Relaxed structures from a DFT study of interstitial Ir in SiO2 (P3221)

They can include metastable forms and reference structures, such as a clean host or a free molecule. Learned potentials proposed many of the starting structures, and made any amorphous part.

A periodic cell (IrO96Si48, charge +1, net moment 2 μB), relaxed in HSE06:
145
Lattice="-12.2981 4.2602 0 -2.4596 -12.7805 0 7.3788 4.2602 10.8321" pbc="T T T"
Si -6.121 -10.493 0.039
Si -13.402 -6.275 0.025
Si -8.538 -6.249 0.011
Si -3.614 -6.242 0.022
Si -10.988 -1.991 0.031
Si -6.074 -2.017 0.011
Si -1.216 -2.002 0.009
Si -8.483 2.192 0.047
O -4.609 -10.294 0.554
O -7.077 -6.024 0.644
O -2.149 -6.001 0.639
O -12.054 2.563 0.619
O -11.992 -5.97 0.726
O -9.532 -1.753 0.669
O -4.62 -1.775 0.661
O -7.051 2.375 0.732
O -2.171 -11.053 1.11
O -9.595 1.756 1.122
O -9.533 -6.758 1.174
O -4.616 -6.724 1.189
O -11.986 -2.49 1.192
O -7.076 -2.499 1.177
O -2.185 -2.524 1.178
O -4.565 1.82 1.283
Si -3.627 -10.78 1.744
Si -6.083 -6.511 1.815
Si -1.157 -6.516 1.8
Si -8.526 -2.251 1.826
Si -3.635 -2.263 1.84
Si -11.043 2.024 1.769
Si -10.969 -6.512 1.854
Si -6.036 1.978 1.912
O -1.649 -7.924 2.404
O 0.7 -3.613 2.39
O -1.72 0.636 2.387
O -11.506 -7.899 2.465
O -6.6 -7.896 2.456
O -9.031 -3.627 2.49
O -4.163 -3.629 2.504
O -6.5 0.589 2.57
O -3.549 -9.655 2.894
O 1.364 -1.137 2.938
O -10.86 -5.422 3.037
O -6.039 -5.397 2.984
O -1.141 -5.397 2.961
O -8.452 -1.122 2.975
O -3.545 -1.136 2.988
O -6.02 3.136 3.033
Si -7.513 -8.51 3.634
Si -2.6 -8.534 3.551
Si -5.103 -4.27 3.644
Si -0.216 -4.229 3.566
Si -2.608 0.029 3.588
Si -10.005 4.256 3.602
Si -9.947 -4.253 3.657
Si -7.528 -0.001 3.66
O -3.512 -7.358 4.161
O -1.131 -3.082 4.223
O 1.336 1.131 4.218
O -8.43 -7.359 4.29
O -10.899 -3.119 4.288
O -6.044 -3.144 4.315
O -8.464 1.16 4.258
O -3.544 1.155 4.254
O -1.705 -9.156 4.738
O 0.721 -4.856 4.716
O -1.625 -0.56 4.723
O -8.997 -4.852 4.829
O -4.192 -4.912 4.813
O -9.095 3.641 4.783
O -4.108 3.662 4.79
O -6.664 -0.639 4.865
Si -3.598 -6.3 5.364
Si 1.24 -6.213 5.383
Si -1.149 -1.951 5.374
Si 1.277 2.244 5.381
Si -8.554 2.27 5.426
Si -3.613 2.264 5.423
Si -8.527 -6.26 5.452
Si -6.141 -2.027 5.464
O 0.305 -1.77 6.036
O -9.624 -1.607 6.042
O 2.747 2.47 6.003
O -7.052 -6.063 6.141
O -2.175 -6.027 6.052
O -7.102 2.525 6.076
O -2.164 2.492 6.077
O -4.726 -1.8 6.174
O -4.581 -6.928 6.492
O -2.18 -2.399 6.526
O 0.279 -6.723 6.57
O -7.239 -2.525 6.575
O 2.75 -2.51 6.586
O -4.639 1.775 6.568
O 0.298 1.754 6.563
O -7.094 6.044 6.598
Si -5.972 -6.661 7.209
Si -1.175 -6.503 7.225
Si 1.29 -2.262 7.215
Si -3.596 -2.217 7.241
Si -8.674 -2.105 7.211
Si -6.087 2.019 7.221
Si -1.148 1.994 7.224
Si 3.717 1.988 7.191
O -1.665 -7.891 7.872
O 2.996 -7.742 7.893
O -3.98 -3.642 7.894
O 0.764 -3.637 7.869
O -6.602 0.638 7.87
O -1.665 0.62 7.883
O 3.223 0.616 7.857
O -4.092 4.823 7.922
Ir -7.488 -4.493 8.09
O 3.717 3.134 8.339
O -5.701 -5.512 8.388
O -1.118 -5.379 8.378
O 3.786 -5.322 8.396
O -3.543 -1.115 8.411
O 1.358 -1.143 8.375
O -6.012 3.126 8.394
O -1.063 3.113 8.381
Si -0.18 -4.242 9.029
Si -7.51 0.025 9.046
Si 2.296 -0.01 9.023
Si -0.124 4.243 9.029
Si 2.103 -8.516 9.073
Si -4.829 -4.275 9.083
Si -2.6 0.024 9.052
Si -5.081 4.244 9.068
O 1.19 -7.396 9.741
O -5.828 -3.194 9.749
O -1.108 -3.092 9.666
O 3.857 -3.128 9.727
O 1.37 1.127 9.683
O -3.535 1.171 9.684
O -6.009 5.421 9.663
O -1.066 5.372 9.687
O -6.556 -0.688 10.128
O -3.933 -4.896 10.237
O 0.733 -4.871 10.204
O -1.682 -0.6 10.221
O 3.244 -0.623 10.174
O -4.163 3.649 10.244
O 0.809 3.627 10.189
O 5.553 3.624 10.187

A periodic cell (IrO96Si48, charge +1, net moment 2 μB), relaxed in HSE06:
145
Lattice="-12.2981 4.2602 0 -2.4596 -12.7805 0 7.3788 4.2602 10.8321" pbc="T T T"
Si -6.12 -10.494 0.03
Si -13.401 -6.275 0.016
Si -8.537 -6.25 0.002
Si -3.613 -6.243 0.013
Si -10.987 -1.993 0.022
Si -6.073 -2.018 0.002
Si -1.215 -2.003 0
Si -8.483 2.191 0.038
O -4.608 -10.295 0.545
O -7.076 -6.025 0.636
O -2.148 -6.002 0.629
O -12.053 2.562 0.609
O -11.992 -5.97 0.717
O -9.532 -1.755 0.66
O -4.62 -1.776 0.651
O -7.051 2.374 0.723
O -2.17 -11.053 1.102
O -9.594 1.755 1.113
O -9.532 -6.759 1.165
O -4.616 -6.725 1.179
O -11.985 -2.492 1.183
O -7.075 -2.499 1.168
O -2.185 -2.525 1.169
O -4.565 1.819 1.274
Si -3.627 -10.781 1.735
Si -10.968 -6.512 1.845
Si -6.082 -6.512 1.806
Si -1.156 -6.517 1.791
Si -8.525 -2.251 1.817
Si -3.634 -2.264 1.83
Si -11.043 2.023 1.76
Si -6.036 1.977 1.902
O -6.599 -7.897 2.447
O -1.648 -7.924 2.395
O 0.7 -3.613 2.381
O -1.718 0.635 2.379
O -11.505 -7.9 2.455
O -9.031 -3.628 2.481
O -4.163 -3.63 2.495
O -6.5 0.588 2.56
O -3.549 -9.655 2.885
O 1.365 -1.138 2.929
O -10.859 -5.423 3.028
O -6.038 -5.398 2.975
O -1.14 -5.398 2.952
O -8.452 -1.122 2.966
O -3.544 -1.137 2.978
O -6.02 3.135 3.024
Si -2.6 -8.535 3.542
Si -7.512 -8.51 3.625
Si -9.946 -4.254 3.648
Si -5.102 -4.271 3.635
Si -0.216 -4.229 3.557
Si -2.607 0.028 3.579
Si -10.004 4.255 3.593
Si -7.528 -0.001 3.651
O -3.512 -7.358 4.152
O -1.13 -3.083 4.214
O 1.337 1.131 4.209
O -8.464 1.159 4.249
O -3.543 1.155 4.245
O -8.429 -7.359 4.281
O -10.898 -3.119 4.279
O -6.043 -3.145 4.306
O -1.705 -9.157 4.73
O 0.721 -4.857 4.707
O -1.625 -0.561 4.714
O -8.996 -4.853 4.82
O -4.192 -4.912 4.805
O -9.095 3.64 4.774
O -4.108 3.661 4.781
O -6.663 -0.639 4.855
Si -8.526 -6.261 5.443
Si -3.598 -6.301 5.355
Si 1.241 -6.214 5.374
Si -1.149 -1.952 5.365
Si 1.278 2.244 5.372
Si -8.553 2.269 5.417
Si -3.613 2.264 5.413
Si -6.141 -2.027 5.454
O -2.175 -6.027 6.043
O 0.305 -1.77 6.027
O -9.623 -1.607 6.033
O 2.747 2.47 5.995
O -7.052 -6.064 6.132
O -7.102 2.524 6.067
O -2.164 2.491 6.068
O -4.725 -1.8 6.165
O -4.581 -6.928 6.483
O -2.179 -2.401 6.517
O 0.279 -6.724 6.561
O -7.238 -2.526 6.566
O 2.75 -2.511 6.576
O -4.638 1.774 6.558
O 0.298 1.752 6.553
O -7.094 6.043 6.589
Si -5.971 -6.662 7.201
Si -1.175 -6.504 7.216
Si 1.29 -2.263 7.206
Si -3.596 -2.218 7.232
Si -8.674 -2.106 7.202
Si -6.087 2.018 7.212
Si -1.148 1.993 7.215
Si 3.717 1.987 7.182
O 3.223 0.615 7.847
O -1.665 -7.892 7.862
O 2.996 -7.743 7.884
O -3.981 -3.644 7.884
O 0.764 -3.638 7.86
O -6.602 0.637 7.861
O -1.665 0.619 7.874
O -4.091 4.822 7.913
Ir -7.488 -4.493 8.081
O 3.717 3.132 8.33
O -5.701 -5.514 8.38
O -1.117 -5.38 8.369
O 3.787 -5.324 8.388
O -3.543 -1.117 8.402
O 1.358 -1.144 8.367
O -6.011 3.125 8.385
O -1.062 3.112 8.372
Si -0.18 -4.243 9.019
Si -7.51 0.024 9.037
Si -2.599 0.023 9.043
Si 2.297 -0.011 9.014
Si -0.123 4.242 9.02
Si 2.103 -8.517 9.064
Si -4.829 -4.276 9.074
Si -5.08 4.243 9.059
O 1.19 -7.397 9.732
O -5.827 -3.195 9.741
O -1.107 -3.093 9.657
O 3.858 -3.129 9.718
O 1.37 1.125 9.674
O -3.535 1.17 9.675
O -6.008 5.42 9.654
O -1.066 5.37 9.679
O -6.555 -0.688 10.119
O -3.932 -4.897 10.227
O 0.734 -4.872 10.195
O -1.681 -0.601 10.211
O 3.245 -0.624 10.165
O -4.163 3.648 10.235
O 0.81 3.625 10.179
O 5.554 3.623 10.178

A periodic cell (IrO96Si48, net moment 1 μB), relaxed in HSE06:
145
Lattice="-12.2981 4.2602 0 -2.4596 -12.7805 0 7.3788 4.2602 10.8321" pbc="T T T"
Si -13.472 -6.261 0.011
Si -8.522 -6.261 0.004
Si -3.634 -6.259 0.002
Si -11.011 -2.017 0.03
Si -6.028 -2.045 0.003
Si -1.269 -2.093 0.146
O -2.146 -6.071 0.58
O -12.015 -5.984 0.632
O -12.065 2.522 0.641
O -7.057 2.579 0.623
O -4.604 -10.238 0.682
O -7.081 -6.018 0.677
O -4.591 -1.905 0.703
O -9.555 -1.749 0.655
O -9.556 -6.738 1.145
O -7.089 -2.506 1.126
O -4.601 1.724 1.054
O -9.564 1.819 1.113
O -2.162 -11.019 1.177
O -4.611 -6.698 1.208
O -12.004 -2.516 1.201
O -2.125 -2.749 1.354
Si -6.031 1.998 1.723
Si -3.616 -10.765 1.833
Si -11.003 -6.478 1.796
Si -6.079 -6.511 1.839
Si -1.182 -6.509 1.79
Si -8.527 -2.255 1.791
Si -11.019 2.043 1.772
Si -3.597 -2.349 1.891
O -6.644 0.623 2.278
O -11.525 -7.863 2.424
O -9.04 -3.636 2.435
O 0.758 -3.599 2.408
O -6.567 -7.915 2.457
O -1.7 -7.863 2.485
O -1.677 0.644 2.483
O -4.162 -3.683 2.586
O -1.179 -5.327 2.879
O 1.37 -1.105 2.935
O -5.92 3.047 2.942
O -3.528 -9.655 2.998
O -10.93 -5.359 2.955
O -6.059 -5.419 3.027
O -3.519 -1.156 2.979
O -8.436 -1.142 2.956
Si -0.24 -4.197 3.526
Si -7.492 0.035 3.512
Si -7.501 -8.563 3.6
Si -2.61 -8.509 3.646
Si -9.959 -4.248 3.608
Si -2.616 0.009 3.624
Si -9.984 4.283 3.588
Si -5.133 -4.291 3.704
O -8.488 -7.452 4.221
O -1.143 -3.047 4.195
O -8.408 1.163 4.2
O 1.395 1.163 4.25
O -3.565 -7.394 4.312
O -10.842 -3.09 4.285
O -6.058 -3.131 4.324
O -3.564 1.138 4.274
O -6.422 -0.523 4.578
O -9 -4.934 4.71
O 0.642 -4.857 4.682
O -9.04 3.644 4.726
O -1.66 -9.125 4.793
O -1.682 -0.573 4.805
O -4.127 3.636 4.795
O -4.242 -4.926 4.89
Si -6.06 -1.883 5.344
Si -8.539 -6.324 5.368
Si 1.277 -6.158 5.359
Si -1.162 -1.974 5.397
Si -3.626 2.249 5.442
Si -8.522 2.265 5.372
Si 1.319 2.267 5.423
Si -3.637 -6.291 5.482
O -9.605 -1.38 5.923
O -7.046 -6.143 5.997
O 0.3 -1.768 6.028
O -4.617 -1.713 6.039
O -7.082 2.512 6.047
O -2.186 -6.015 6.102
O -2.176 2.5 6.096
O 2.763 2.509 6.079
O 0.302 -6.684 6.53
O 2.758 -2.501 6.516
O -7.172 -2.154 6.46
O -7.08 6.009 6.542
O -2.162 -2.486 6.559
O 0.295 1.744 6.554
O -4.639 1.767 6.603
O -4.605 -6.819 6.675
Si -8.667 -2.026 7.066
Si -6.093 -6.594 7.218
Si -1.129 -6.5 7.225
Si 1.313 -2.262 7.183
Si -3.612 -2.215 7.189
Si -6.104 2.014 7.227
Si -1.141 2 7.228
Si 3.779 2.013 7.234
O 2.863 -7.682 7.398
O -4.158 -3.601 7.818
O 0.786 -3.632 7.838
O 3.263 0.61 7.842
O -1.618 -7.891 7.873
O -6.648 0.645 7.875
O -1.674 0.631 7.882
O -4.175 4.893 7.965
Ir -7.843 -4.329 8.125
O 1.397 -1.147 8.345
O -6.019 -5.365 8.353
O -1.072 -5.389 8.391
O 3.71 -5.329 8.36
O -3.539 -1.131 8.377
O -6.048 3.132 8.387
O -1.017 3.114 8.386
O 3.855 3.095 8.411
Si -0.114 -4.258 9.021
Si -4.992 -4.241 9.017
Si -7.595 0.007 9.016
Si -2.603 0.005 9.038
Si 2.328 -0.008 8.998
Si -0.062 4.235 9.036
Si 2.439 -8.647 9.127
Si -5.139 4.25 9.095
O 1.553 -7.358 9.611
O -5.975 -3.182 9.723
O -1.046 -3.123 9.686
O 3.774 -3.137 9.699
O -3.548 1.125 9.702
O 1.385 1.118 9.653
O -1.016 5.344 9.714
O -6.08 5.367 9.758
O -4.054 -4.922 10.096
O -6.646 -0.676 10.131
O 0.837 -4.888 10.154
O -1.66 -0.626 10.18
O 3.248 -0.625 10.171
O -4.189 3.611 10.226
O 0.892 3.614 10.177
O 5.274 3.474 10.599
Si 1.375 -6.278 10.773
Si -1.112 6.503 10.822

A periodic cell (IrO96Si48, charge -1), relaxed in HSE06:
145
Lattice="-12.2981 4.2602 0 -2.4596 -12.7805 0 7.3788 4.2602 10.8321" pbc="T T T"
Si -1.174 -2.097 0.023
Si -8.7 2.32 -0.001
Si -8.479 -6.059 0.143
Si -6.16 -2.015 0.058
O -4.758 -10.292 0.583
O -9.584 -1.79 0.646
O -2.227 -5.967 0.688
O -4.722 -1.768 0.734
O -7.218 2.572 0.67
O -12.107 -5.952 0.793
O -12.073 2.24 0.769
O -2.275 -11.147 0.87
O -7.162 -5.685 0.988
O -9.603 -6.655 1.136
O -4.721 -6.706 1.088
O -2.27 -2.576 1.102
O -12.057 -2.5 1.12
O -4.75 1.743 1.125
O -7.158 -2.564 1.205
O -9.458 1.561 1.304
Si -3.667 -10.866 1.621
Si -1.194 -6.514 1.799
Si -8.613 -2.273 1.832
Si -3.67 -2.304 1.823
Si -10.924 1.879 1.845
Si -6.2 2.03 1.772
Si -11.031 -6.487 1.857
Si -6.089 -6.464 1.899
O -1.722 0.543 2.304
O -6.638 -7.904 2.372
O -1.712 -7.911 2.397
O -6.678 0.645 2.443
O -11.476 -7.905 2.462
O -4.164 -3.69 2.475
O -9.181 -3.609 2.521
O -11.416 0.521 2.584
O -3.486 -9.792 2.804
O -1.082 -5.43 2.983
O -3.526 -1.211 3.003
O 1.397 -1.187 2.954
O -8.537 -1.144 2.972
O -6.042 3.125 2.956
O -10.955 -5.423 3.07
O -5.873 -5.535 3.195
Si -2.647 -8.618 3.5
Si -2.58 -0.026 3.541
Si -7.533 -8.533 3.562
Si -7.584 -0.011 3.59
Si -9.961 4.21 3.581
Si -10.048 -4.262 3.713
Si -4.943 -4.339 3.726
Si -0.135 -4.321 3.664
O -3.714 -7.558 4.092
O -8.418 -7.364 4.223
O -1.076 -3.141 4.244
O -3.484 1.126 4.202
O 1.395 1.073 4.248
O -8.491 1.082 4.337
O -11.002 -3.184 4.432
O -5.851 -3.22 4.432
O -1.711 -9.224 4.662
O -6.601 -0.69 4.674
O -1.595 -0.602 4.691
O -9.008 3.619 4.741
O -4.118 3.613 4.701
O -3.892 -4.983 4.767
O -9.038 -4.881 4.808
O 0.696 -4.94 4.893
Si -3.581 -6.485 5.298
Si -1.097 -1.979 5.349
Si -8.509 -6.279 5.409
Si -6.063 -1.986 5.44
Si -3.582 2.247 5.358
Si 1.317 2.23 5.363
Si -8.503 2.262 5.427
Si 1.244 -6.293 5.572
O -2.06 -6.612 5.782
O 0.33 -1.78 6.047
O -7.029 2.501 6.024
O -2.137 2.5 6.016
O 2.763 2.518 6.022
O -7.075 -6.033 6.079
O -9.557 -1.786 6.115
O -4.64 -1.563 6.085
O -4.609 -6.839 6.485
O -2.165 -2.45 6.497
O -4.586 1.734 6.514
O 0.323 1.765 6.545
O -7.088 5.948 6.512
O -7.078 -2.446 6.595
O 2.812 -2.411 6.632
O 0.296 -6.688 6.808
Si -6.011 -6.491 7.207
Si -1.273 -6.431 7.223
Si 1.336 -2.225 7.239
Si -3.625 -2.114 7.187
Si -6.027 2 7.182
Si 3.772 1.987 7.168
Si -1.119 2.059 7.191
Si -8.526 -2.241 7.265
O -4.063 -3.555 7.755
O -6.577 0.64 7.844
O 3.197 0.64 7.828
O 3.296 -7.876 7.948
Ir -2.16 -4.494 7.905
O 0.891 -3.606 7.904
O -1.627 0.694 7.882
O -4.087 4.929 7.893
O -1.647 -7.713 8.15
O -5.858 -5.318 8.273
O -5.93 3.122 8.329
O 3.924 3.074 8.337
O -1.041 3.205 8.303
O 3.843 -5.359 8.397
O -3.439 -1.079 8.39
O 1.328 -1.072 8.365
Si -0.234 -4.142 8.971
Si -7.501 0.032 9.023
Si 2.282 0.046 9.012
Si -2.559 0.096 9.047
Si -5.044 4.281 9.007
Si 2.362 -8.585 9.055
Si -0.221 4.325 9.131
Si -4.865 -4.385 9.184
O -3.293 -5.097 9.333
O -5.675 -2.98 9.525
O -3.57 1.204 9.624
O -6.047 5.366 9.634
O 1.336 -7.565 9.735
O 3.87 -3.085 9.675
O 1.355 1.167 9.695
O -1.294 5.279 9.818
O -0.672 -2.861 9.881
O 0.59 -5.096 9.984
O 3.238 -0.587 10.144
O -6.559 -0.599 10.163
O 5.769 3.574 10.204
O -4.158 3.671 10.205
O -1.662 -0.465 10.258
O 0.672 3.614 10.28
O -4.979 -5.061 10.715
Si -6.038 -2.016 10.747
Si 1.171 -6.352 10.772
Si 3.728 -1.96 10.818
Si -3.655 2.282 10.823

A periodic cell (IrO96Si48, charge -2, net moment 1 μB), relaxed in HSE06:
145
Lattice="-12.2981 4.2602 0 -2.4596 -12.7805 0 7.3788 4.2602 10.8321" pbc="T T T"
Si -8.545 -6.274 0.009
Si -11.034 -2.024 0.012
Si -13.457 -6.13 0.117
Si -1.268 -2.147 0.198
O -7 2.58 0.524
O -2.198 -6.1 0.559
O -4.629 -10.283 0.727
O -7.118 -6.007 0.697
O -9.588 -1.763 0.674
O -4.626 -1.845 0.67
O -12.047 -5.751 0.798
O -12.098 2.464 0.763
O -4.597 1.543 0.866
O -9.612 -6.684 1.141
O -7.113 -2.509 1.101
O -9.526 1.94 1.128
O -4.653 -6.698 1.195
O -12.054 -2.513 1.169
O -2.148 -10.943 1.268
O -2.183 -2.807 1.368
Si -5.992 1.905 1.572
Si -1.221 -6.481 1.775
Si -8.543 -2.268 1.791
Si -10.973 2.062 1.824
Si -3.621 -10.736 1.887
Si -6.112 -6.513 1.851
Si -11.025 -6.403 1.858
Si -3.641 -2.326 1.857
O -6.705 0.573 2.124
O -11.575 -7.804 2.427
O -9.047 -3.653 2.421
O -6.587 -7.923 2.451
O -4.293 -3.617 2.542
O -11.4 0.662 2.508
O -1.768 -7.762 2.575
O -1.628 0.671 2.577
O -1.162 -5.238 2.786
O -5.815 2.904 2.811
O -3.506 -1.135 2.939
O -3.584 -9.588 3.022
O -6.085 -5.415 3.022
O -8.425 -1.17 2.971
O 1.371 -1.076 2.984
O -10.919 -5.352 3.069
Si -7.435 0.015 3.441
Si -7.556 -8.634 3.532
Si -0.194 -4.205 3.534
Si -9.967 4.306 3.618
Si -2.679 -8.454 3.717
Si -9.874 -4.275 3.663
Si -5.178 -4.278 3.703
Si -2.611 -0.009 3.653
O -8.699 -7.618 4.034
O -1.103 -3.06 4.205
O -8.318 1.127 4.203
O -3.58 1.087 4.31
O -6.119 -3.154 4.368
O -10.689 -3.102 4.389
O -6.254 -0.531 4.386
O 1.434 1.158 4.354
O -3.657 -7.415 4.453
O -8.861 -5.053 4.614
O 0.592 -4.954 4.695
O -4.222 3.549 4.743
O -8.982 3.616 4.69
O -1.678 -9.116 4.796
O -4.178 -4.881 4.8
O -1.719 -0.628 4.845
Si -8.533 -6.507 5.232
Si -6.004 -1.839 5.294
Si 1.296 -6.185 5.442
Si -1.183 -2.023 5.431
Si -8.489 2.24 5.36
Si -3.67 2.228 5.446
Si 1.317 2.309 5.479
O -7.006 -6.669 5.646
Si -3.751 -6.233 5.571
O -4.544 -1.74 5.967
O -2.243 -6.006 6.118
O 2.614 -5.517 6.073
O 0.276 -1.78 6.059
O -7.077 2.487 6.08
O -2.214 2.516 6.078
O 2.73 2.594 6.169
O -7.117 -1.811 6.417
O -7.147 5.9 6.378
O 0.256 -6.747 6.538
O 2.744 -2.502 6.473
O -2.168 -2.571 6.589
O -4.648 1.732 6.634
O 0.258 1.801 6.588
O -4.748 -6.546 6.769
O -9.078 -3.508 7.019
Si -8.595 -2 7.026
Si -1.178 -6.505 7.215
Si -6.371 -6.335 7.179
Si -3.643 -2.285 7.19
Si 1.322 -2.261 7.186
Si -1.194 2.044 7.232
Si 3.841 2.038 7.218
Si -6.102 2.014 7.275
O -4.261 -3.617 7.828
O 3.272 0.647 7.843
O -1.686 -7.883 7.878
Ir -7.589 -4.532 7.94
O 0.801 -3.615 7.872
O -6.659 0.661 7.942
O -1.707 0.66 7.871
O -4.234 4.98 7.915
O -3.546 -1.146 8.336
O 1.418 -1.122 8.321
O -1.064 -5.387 8.371
O 3.773 -5.418 8.422
O -6.033 3.142 8.41
O 4.054 3.086 8.391
O -1.11 3.155 8.396
O -5.973 -5.525 8.877
Si -0.094 -4.293 9.032
Si -2.622 -0.016 9.009
Si 2.333 0.028 8.983
Si -0.156 4.285 9.041
Si 2.735 -8.718 9.124
Si -5.081 -4.209 9.109
Si -7.622 0.001 9.059
Si -5.097 4.301 9.053
O 1.778 -7.382 9.483
O 1.373 1.145 9.631
O -1.018 -3.181 9.745
O 3.688 -3.131 9.663
O -3.558 1.082 9.718
O -1.072 5.415 9.716
O -6.082 5.306 9.832
O -5.811 -2.981 9.851
O 0.877 -4.975 10.113
O -3.936 -4.733 10.149
O -1.645 -0.662 10.114
O 3.216 -0.61 10.174
O -4.144 3.602 10.171
O 0.805 3.628 10.162
O -6.704 -0.553 10.268
Si 1.445 -6.385 10.676
O 5.301 3.434 10.663
Si 3.694 -2.003 10.814
Si 1.315 2.246 10.81
Si -1.112 6.626 10.783
